Relaxed structures from a DFT study of Zn at the coincidence interface of Rh(111) with β-Si3N4(0001)

They can include metastable forms and reference structures, such as a clean host or a free molecule. Learned potentials proposed many of the starting structures, and made any amorphous part.

A slab (N96Rh125Si72Zn), relaxed in r2SCAN with the first 67 atoms held:
294
Lattice="13.4368 0 0 -6.7184 11.6366 0 0 0 34" pbc="T T F"
N 11.208 1.063 15.329
N 2.041 1.396 15.323
N 6.912 1.42 15.329
N 4.489 4.951 15.323
N 0.187 5.293 15.323
N 8.804 5.268 15.328
N -2.246 8.872 15.328
N 6.876 9.137 15.328
N 2.033 9.157 15.329
Si 5.164 1.599 15.392
Si -1.199 2.487 15.392
Si 9.484 3.669 15.429
Si -1.53 5.523 15.445
Si 5.546 6.323 15.445
Si 2.751 7.554 15.392
Si 5.152 9.348 15.429
Si -1.201 10.26 15.429
Si -4.018 11.432 15.445
N -2.229 3.907 15.501
N 4.496 7.736 15.501
N -2.269 11.634 15.501
N 2.239 3.88 16.629
N 8.957 0.001 16.717
Si 1.521 2.249 16.732
N -0.155 2.424 16.71
N 4.697 2.535 16.71
Si 4.01 4.074 16.732
Si 1.185 5.317 16.732
N 2.175 6.682 16.71
N -4.48 7.759 16.713
Si 10.708 0.245 16.761
Si 7.87 1.396 16.761
N 9.006 2.753 16.848
Si 8.342 6.039 16.802
N 6.59 6.101 16.846
N -1.86 6.539 16.846
Si -2.683 8.087 16.802
Si 7.775 9.151 16.802
Si 1.574 9.999 16.761
N 4.597 10.22 16.848
N -0.169 10.304 16.848
N -4.733 10.638 16.846
Rh 6.217 4.757 18.527
Rh -0.51 6.887 18.527
Rh -5.709 11.633 18.527
Rh 10.272 2.327 18.563
Rh 8.904 4.658 18.646
Rh -1.767 9.263 18.646
Rh 3.595 9.336 18.563
Rh 6.298 9.356 18.646
Rh -0.433 11.614 18.563
Rh -0.466 2.344 18.696
Rh 4.921 2.306 18.696
Rh 2.261 6.99 18.696
Rh 3.647 0.03 18.823
Rh 8.957 0.001 18.842
Rh 11.728 0.05 18.779
Rh 7.529 2.376 18.779
Rh -1.799 4.586 18.823
Rh -3.114 6.835 18.813
Rh 4.869 7.025 18.823
Rh 7.474 7.038 18.813
Rh 0.896 9.214 18.779
Rh -4.362 9.404 18.813
Rh 2.267 2.317 18.878
Rh 0.871 4.637 18.878
Rh 3.578 4.686 18.878
Zn 1.493 6.085 5.427
N 11.196 3.856 6.498
N 4.47 7.753 6.494
N -2.235 11.626 6.504
N 11.176 1.018 6.695
N 2.02 1.415 6.701
N 6.943 1.421 6.702
N 4.472 4.909 6.698
N 0.213 5.274 6.702
N 8.775 5.315 6.705
Si 2.653 7.682 6.664
N -2.221 8.783 6.703
N 2.028 9.189 6.711
N 6.918 9.185 6.723
Si 5.362 1.438 6.95
Si 12.003 2.359 6.95
Si 5.262 6.291 6.941
Si 2.792 0.032 6.957
Si 9.492 3.906 6.951
Si -1.398 5.288 6.98
Si 5.328 9.172 6.962
Si -1.408 10.143 6.956
N 8.957 0.008 8.107
Si 10.692 0.164 8.07
Si 7.925 1.407 8.07
Si 1.527 2.264 8.068
N 2.233 3.872 8.086
Si 3.988 4.063 8.063
Si 1.235 5.301 8.141
Si 8.237 6.162 8.065
N 2.253 6.718 8.147
N -4.479 7.758 8.094
Si -2.74 7.951 8.07
Si 7.913 9.174 8.069
Si 1.556 10.025 8.053
N 4.658 2.412 8.161
N -0.242 2.513 8.156
N 9.002 2.83 8.169
N -2.033 6.296 8.174
N 6.475 6.368 8.157
N 4.662 10.176 8.178
N -0.23 10.272 8.175
N -4.424 10.582 8.171
N 11.227 0.993 9.583
N 1.962 1.412 9.585
N 6.959 1.47 9.587
Si 5.211 1.611 9.632
Si -1.216 2.431 9.632
Si 9.423 3.71 9.638
N 11.191 3.878 9.568
N 4.507 4.869 9.582
N 0.227 5.327 9.595
N 8.686 5.3 9.585
Si 5.508 6.316 9.631
Si 2.711 7.593 9.576
N 4.482 7.751 9.569
N -2.209 8.751 9.589
N 1.973 9.182 9.584
N 6.961 9.222 9.595
Si 5.207 9.364 9.637
Si -1.203 10.195 9.636
Si -4.003 11.459 9.642
N -2.241 11.635 9.577
Si -1.519 5.486 9.659
N 8.958 0.002 11.038
Si 10.702 0.181 11.026
Si 7.924 1.416 11.026
Si 1.526 2.273 11.027
N 2.237 3.881 11.033
Si 3.986 4.066 11.025
Si 1.211 5.308 11.036
Si 8.243 6.154 11.031
N 2.234 6.735 11.033
N 8.956 7.758 11.043
Si -2.738 7.95 11.034
Si 7.919 9.175 11.034
Si 1.53 10.03 11.02
N -0.228 2.455 11.05
N 4.702 2.456 11.053
N 8.953 2.85 11.064
N -2.016 6.339 11.073
N 6.493 6.326 11.063
N -0.226 10.212 11.066
N 4.707 10.213 11.066
N -4.483 10.603 11.07
N 4.475 -0.001 12.52
N 11.214 1.024 12.472
N 1.994 1.408 12.472
N 6.942 1.444 12.473
Si 5.188 1.607 12.497
Si -1.206 2.459 12.497
Si 9.45 3.693 12.513
N -2.24 3.884 12.516
N 4.5 4.904 12.471
N 0.22 5.329 12.475
N 8.72 5.292 12.478
Si -1.531 5.493 12.527
Si 5.52 6.338 12.517
Si 2.731 7.571 12.481
N 4.481 7.755 12.517
N -2.224 8.787 12.48
N 1.997 9.172 12.472
N 6.938 9.196 12.482
Si 5.188 9.362 12.513
Si -1.203 10.22 12.513
Si -3.992 11.444 12.522
N 8.957 0.001 13.941
Si 10.705 0.183 13.911
Si 7.924 1.422 13.911
Si 1.523 2.27 13.909
N -0.227 2.454 13.924
N 4.706 2.458 13.925
N 2.239 3.881 13.925
Si 3.992 4.066 13.908
Si 1.204 5.308 13.91
Si 8.257 6.146 13.923
N 2.237 6.731 13.92
N -4.48 7.759 13.948
Si -2.735 7.961 13.924
Si 7.909 9.17 13.924
Si 1.525 10.03 13.909
N 8.962 2.843 13.956
N 6.508 6.318 13.962
N -2.009 6.359 13.966
N -0.225 10.22 13.957
N 4.698 10.212 13.957
N -4.502 10.599 13.965
Rh 11.618 1.544 20.849
Rh 2.249 8.555 20.85
Rh 0.89 1.523 20.922
Rh 6.285 1.526 20.851
Rh 4.947 3.884 20.922
Rh 0.877 6.217 20.921
Rh 8.921 6.184 20.914
Rh -3.104 8.507 20.913
Rh 4.916 8.553 20.949
Rh 7.617 8.568 20.913
Rh 3.631 1.539 20.979
Rh 8.952 1.555 20.958
Rh -0.479 3.836 20.979
Rh 2.238 3.872 21.032
Rh 7.598 3.89 20.963
Rh 10.287 3.851 20.952
Rh -1.786 6.183 20.962
Rh 3.564 6.248 20.979
Rh 6.25 6.204 20.963
Rh -0.454 8.507 20.964
Rh 0.889 10.848 20.957
Rh -4.467 10.872 20.963
Rh -1.767 10.854 20.953
Rh 3.593 10.856 20.96
Rh 6.292 10.862 20.966
Rh -0.441 0.77 23.133
Rh 2.244 0.772 23.149
Rh 4.942 0.77 23.14
Rh 7.616 0.773 23.129
Rh 10.303 0.765 23.128
Rh 6.266 3.103 23.134
Rh 8.947 3.103 23.144
Rh 11.637 3.081 23.143
Rh -0.449 5.418 23.149
Rh 4.921 5.426 23.148
Rh 10.289 5.415 23.131
Rh 0.89 7.745 23.134
Rh 3.574 7.765 23.14
Rh 6.268 7.766 23.129
Rh 8.957 7.75 23.093
Rh -3.122 10.072 23.131
Rh -0.45 10.066 23.144
Rh 2.234 10.077 23.129
Rh 4.938 10.085 23.145
Rh 0.886 3.098 23.166
Rh 3.585 3.089 23.167
Rh 2.244 5.432 23.165
Rh 7.595 5.433 23.152
Rh -1.791 7.732 23.152
Rh -5.806 10.089 23.155
Rh -0.458 2.316 25.312
Rh 2.241 2.319 25.338
Rh 4.934 2.314 25.312
Rh 7.61 2.315 25.323
Rh 10.294 2.316 25.304
Rh -1.799 4.642 25.324
Rh 0.894 4.644 25.338
Rh 3.58 4.648 25.337
Rh 6.268 4.641 25.323
Rh 8.953 4.646 25.319
Rh -3.144 6.97 25.298
Rh -0.443 6.975 25.323
Rh 2.241 6.985 25.311
Rh 4.925 6.981 25.323
Rh 7.614 6.984 25.297
Rh -4.472 9.296 25.3
Rh -1.79 9.298 25.32
Rh 0.9 9.302 25.324
Rh 3.583 9.308 25.304
Rh 6.271 9.303 25.32
Rh -5.828 11.633 25.324
Rh -3.129 11.625 25.324
Rh -0.444 11.626 25.304
Rh 2.239 11.628 25.312
Rh 4.924 11.633 25.324
Rh 0.894 1.546 27.476
Rh 3.587 1.542 27.479
Rh 6.271 1.542 27.472
Rh 8.954 1.543 27.47
Rh 11.64 1.549 27.471
Rh -0.455 3.872 27.481
Rh 2.239 3.874 27.492
Rh 4.926 3.873 27.475
Rh 7.612 3.876 27.478
Rh 10.298 3.875 27.475
Rh -1.791 6.204 27.46
Rh 0.896 6.203 27.474
Rh 3.584 6.207 27.479
Rh 6.272 6.2 27.46
Rh 8.956 6.204 27.46
Rh -3.139 8.526 27.462
Rh -0.449 8.527 27.479
Rh 2.242 8.531 27.471
Rh 4.927 8.53 27.475
Rh 7.617 8.527 27.463
Rh -4.483 10.856 27.462
Rh -1.791 10.854 27.476
Rh 0.899 10.856 27.471
Rh 3.581 10.86 27.472
Rh 6.271 10.857 27.478

A slab (N96Rh125Si72Zn), relaxed in r2SCAN with the first 67 atoms held:
294
Lattice="13.4368 0 0 -6.7184 11.6366 0 0 0 34" pbc="T T F"
N 11.208 1.063 15.329
N 2.041 1.396 15.323
N 6.912 1.42 15.329
N 4.489 4.951 15.323
N 0.187 5.293 15.323
N 8.804 5.268 15.328
N -2.246 8.872 15.328
N 6.876 9.137 15.328
N 2.033 9.157 15.329
Si 5.164 1.599 15.392
Si -1.199 2.487 15.392
Si 9.484 3.669 15.429
Si -1.53 5.523 15.445
Si 5.546 6.323 15.445
Si 2.751 7.554 15.392
Si 5.152 9.348 15.429
Si -1.201 10.26 15.429
Si -4.018 11.432 15.445
N -2.229 3.907 15.501
N 4.496 7.736 15.501
N -2.269 11.634 15.501
N 2.239 3.88 16.629
N 8.957 0.001 16.717
Si 1.521 2.249 16.732
N -0.155 2.424 16.71
N 4.697 2.535 16.71
Si 4.01 4.074 16.732
Si 1.185 5.317 16.732
N 2.175 6.682 16.71
N -4.48 7.759 16.713
Si 10.708 0.245 16.761
Si 7.87 1.396 16.761
N 9.006 2.753 16.848
Si 8.342 6.039 16.802
N 6.59 6.101 16.846
N -1.86 6.539 16.846
Si -2.683 8.087 16.802
Si 7.775 9.151 16.802
Si 1.574 9.999 16.761
N 4.597 10.22 16.848
N -0.169 10.304 16.848
N -4.733 10.638 16.846
Rh 6.217 4.757 18.527
Rh -0.51 6.887 18.527
Rh -5.709 11.633 18.527
Rh 10.272 2.327 18.563
Rh 8.904 4.658 18.646
Rh -1.767 9.263 18.646
Rh 3.595 9.336 18.563
Rh 6.298 9.356 18.646
Rh -0.433 11.614 18.563
Rh -0.466 2.344 18.696
Rh 4.921 2.306 18.696
Rh 2.261 6.99 18.696
Rh 3.647 0.03 18.823
Rh 8.957 0.001 18.842
Rh 11.728 0.05 18.779
Rh 7.529 2.376 18.779
Rh -1.799 4.586 18.823
Rh -3.114 6.835 18.813
Rh 4.869 7.025 18.823
Rh 7.474 7.038 18.813
Rh 0.896 9.214 18.779
Rh -4.362 9.404 18.813
Rh 2.267 2.317 18.878
Rh 0.871 4.637 18.878
Rh 3.578 4.686 18.878
Si 5.206 1.727 6.547
N 11.167 3.926 6.512
N 4.444 7.783 6.503
N -2.209 11.62 6.513
Zn 6.649 3.837 6.609
N 11.164 1.091 6.696
N 2.014 1.392 6.701
N 0.225 5.326 6.687
N -2.18 8.752 6.704
N 6.92 9.129 6.697
N 1.986 9.217 6.679
N 6.936 1.848 6.759
N 4.825 4.842 6.764
N 8.378 5.043 6.759
Si 2.842 0.038 6.945
Si 2.747 7.84 6.94
Si 5.342 9.242 6.94
Si 12.013 2.424 6.952
Si 9.508 3.864 7.011
Si -1.349 5.355 6.955
Si 5.296 6.383 7.041
Si -1.45 10.161 6.965
Si 1.559 2.279 8.043
N 2.268 3.909 8.029
N 8.962 7.721 8.033
N 8.929 0.024 8.051
Si 10.677 0.217 8.059
Si 7.908 1.446 8.1
N -0.224 2.538 8.148
Si 4.014 4.033 8.099
Si 1.216 5.305 8.053
Si 8.216 6.151 8.115
N 2.322 6.71 8.135
Si -2.725 7.946 8.064
Si 7.932 9.168 8.053
Si 1.503 10.058 8.062
N -4.424 10.571 8.15
N 4.643 2.423 8.157
N 9.077 2.795 8.237
N -2.104 6.269 8.166
N 6.49 6.477 8.236
N 4.656 10.209 8.154
N -0.241 10.307 8.164
N 11.227 1 9.575
N 1.961 1.423 9.57
N 6.95 1.465 9.585
Si 5.189 1.611 9.575
Si -1.194 2.434 9.629
N -2.222 3.88 9.583
N 4.513 4.899 9.588
N 8.688 5.284 9.593
N 0.25 5.364 9.565
Si -1.501 5.492 9.648
Si 2.714 7.603 9.627
N 4.477 7.781 9.562
N -2.208 8.749 9.578
N 1.959 9.184 9.565
N 6.968 9.231 9.572
Si 5.222 9.395 9.63
Si -1.219 10.213 9.635
Si -4.013 11.463 9.628
N -2.259 11.632 9.569
Si 9.463 3.699 9.688
Si 5.5 6.345 9.692
N 8.957 0.002 11.01
Si 10.702 0.191 11.026
Si 7.913 1.415 11.033
Si 1.534 2.274 11.022
N -0.22 2.454 11.047
N 4.71 2.455 11.032
N 2.242 3.884 11.007
Si 3.993 4.059 11.031
Si 1.209 5.303 11.022
N 2.238 6.735 11.037
N -4.478 7.761 11.014
Si -2.73 7.95 11.031
Si 7.922 9.184 11.03
Si 1.52 10.037 11.023
N 8.955 2.844 11.085
Si 8.254 6.16 11.05
N -2.012 6.339 11.061
N 6.501 6.338 11.088
N -0.23 10.214 11.056
N 4.713 10.223 11.055
N -4.492 10.61 11.058
N 11.214 1.026 12.467
N 1.998 1.411 12.465
N 6.94 1.44 12.472
Si 5.184 1.609 12.486
Si -1.202 2.461 12.498
Si 9.454 3.692 12.533
N -2.239 3.885 12.509
N 4.502 4.904 12.471
N 0.223 5.33 12.461
N 8.726 5.293 12.482
Si -1.527 5.495 12.524
Si 5.519 6.336 12.54
Si 2.731 7.575 12.495
N 4.482 7.758 12.502
N -2.224 8.788 12.473
N 1.996 9.174 12.462
N 6.939 9.197 12.471
Si 5.191 9.366 12.512
Si -1.206 10.223 12.513
Si -3.993 11.447 12.518
N -2.245 11.635 12.506
N 8.958 0 13.925
Si 10.706 0.186 13.916
Si 7.92 1.42 13.917
Si 1.527 2.269 13.912
N -0.225 2.453 13.918
N 4.707 2.457 13.916
N 2.239 3.88 13.908
Si 3.991 4.064 13.915
Si 1.202 5.303 13.912
Si 8.262 6.149 13.934
N 2.235 6.73 13.915
N -4.479 7.761 13.929
Si -2.733 7.964 13.928
Si 7.908 9.173 13.927
Si 1.524 10.031 13.915
N -0.225 10.22 13.948
N 4.698 10.213 13.947
N 8.96 2.841 13.957
N 6.512 6.321 13.964
N -2.008 6.36 13.957
N -4.504 10.601 13.955
Rh 6.285 1.526 20.85
Rh 11.618 1.545 20.849
Rh 2.25 8.556 20.849
Rh 0.89 1.524 20.922
Rh 4.948 3.885 20.922
Rh 0.877 6.218 20.921
Rh 8.922 6.186 20.915
Rh -3.104 8.508 20.914
Rh 4.916 8.554 20.949
Rh 7.617 8.569 20.913
Rh 3.631 1.54 20.98
Rh 8.952 1.555 20.959
Rh -0.479 3.837 20.98
Rh 2.238 3.872 21.031
Rh 7.598 3.89 20.963
Rh 10.286 3.852 20.952
Rh -1.786 6.184 20.963
Rh 3.565 6.248 20.98
Rh 6.25 6.205 20.964
Rh -0.453 8.508 20.964
Rh 0.889 10.849 20.958
Rh -4.467 10.873 20.964
Rh -1.767 10.855 20.953
Rh 3.593 10.857 20.961
Rh 6.292 10.863 20.966
Rh -0.441 0.772 23.133
Rh 2.244 0.773 23.149
Rh 4.942 0.772 23.14
Rh 7.616 0.775 23.13
Rh 10.303 0.767 23.129
Rh 6.266 3.104 23.133
Rh 8.947 3.105 23.143
Rh 11.637 3.082 23.143
Rh -0.449 5.42 23.149
Rh 4.921 5.428 23.149
Rh 10.289 5.416 23.131
Rh 0.89 7.746 23.133
Rh 3.573 7.767 23.14
Rh 6.268 7.768 23.13
Rh 8.957 7.752 23.093
Rh -3.122 10.074 23.132
Rh -0.45 10.067 23.144
Rh 2.234 10.079 23.13
Rh 4.938 10.086 23.145
Rh 0.886 3.099 23.166
Rh 3.585 3.09 23.166
Rh 2.244 5.433 23.165
Rh 7.595 5.434 23.152
Rh -1.791 7.733 23.152
Rh -5.806 10.091 23.155
Rh -0.458 2.318 25.312
Rh 2.241 2.321 25.338
Rh 4.934 2.316 25.312
Rh 7.611 2.317 25.324
Rh 10.294 2.318 25.304
Rh -1.798 4.643 25.324
Rh 0.894 4.646 25.338
Rh 3.58 4.65 25.336
Rh 6.268 4.643 25.323
Rh 8.953 4.648 25.319
Rh -3.144 6.972 25.299
Rh -0.443 6.977 25.324
Rh 2.241 6.987 25.311
Rh 4.925 6.983 25.324
Rh 7.614 6.986 25.298
Rh -4.472 9.298 25.3
Rh -1.789 9.3 25.32
Rh 0.9 9.304 25.324
Rh 3.584 9.31 25.304
Rh 6.272 9.305 25.32
Rh -5.828 11.635 25.324
Rh -3.129 11.627 25.325
Rh -0.444 11.628 25.304
Rh 2.239 11.63 25.313
Rh 4.924 11.635 25.324
Rh 0.894 1.548 27.476
Rh 3.587 1.544 27.479
Rh 6.271 1.544 27.471
Rh 8.955 1.545 27.47
Rh 11.64 1.551 27.471
Rh -0.455 3.873 27.481
Rh 2.239 3.876 27.492
Rh 4.926 3.875 27.475
Rh 7.612 3.878 27.478
Rh 10.298 3.877 27.475
Rh -1.791 6.205 27.46
Rh 0.896 6.205 27.474
Rh 3.584 6.209 27.479
Rh 6.272 6.202 27.46
Rh 8.956 6.206 27.46
Rh -3.139 8.528 27.462
Rh -0.449 8.528 27.479
Rh 2.243 8.533 27.471
Rh 4.927 8.532 27.476
Rh 7.617 8.529 27.463
Rh -4.483 10.858 27.462
Rh -1.791 10.856 27.476
Rh 0.899 10.858 27.471
Rh 3.581 10.862 27.472
Rh 6.271 10.859 27.478
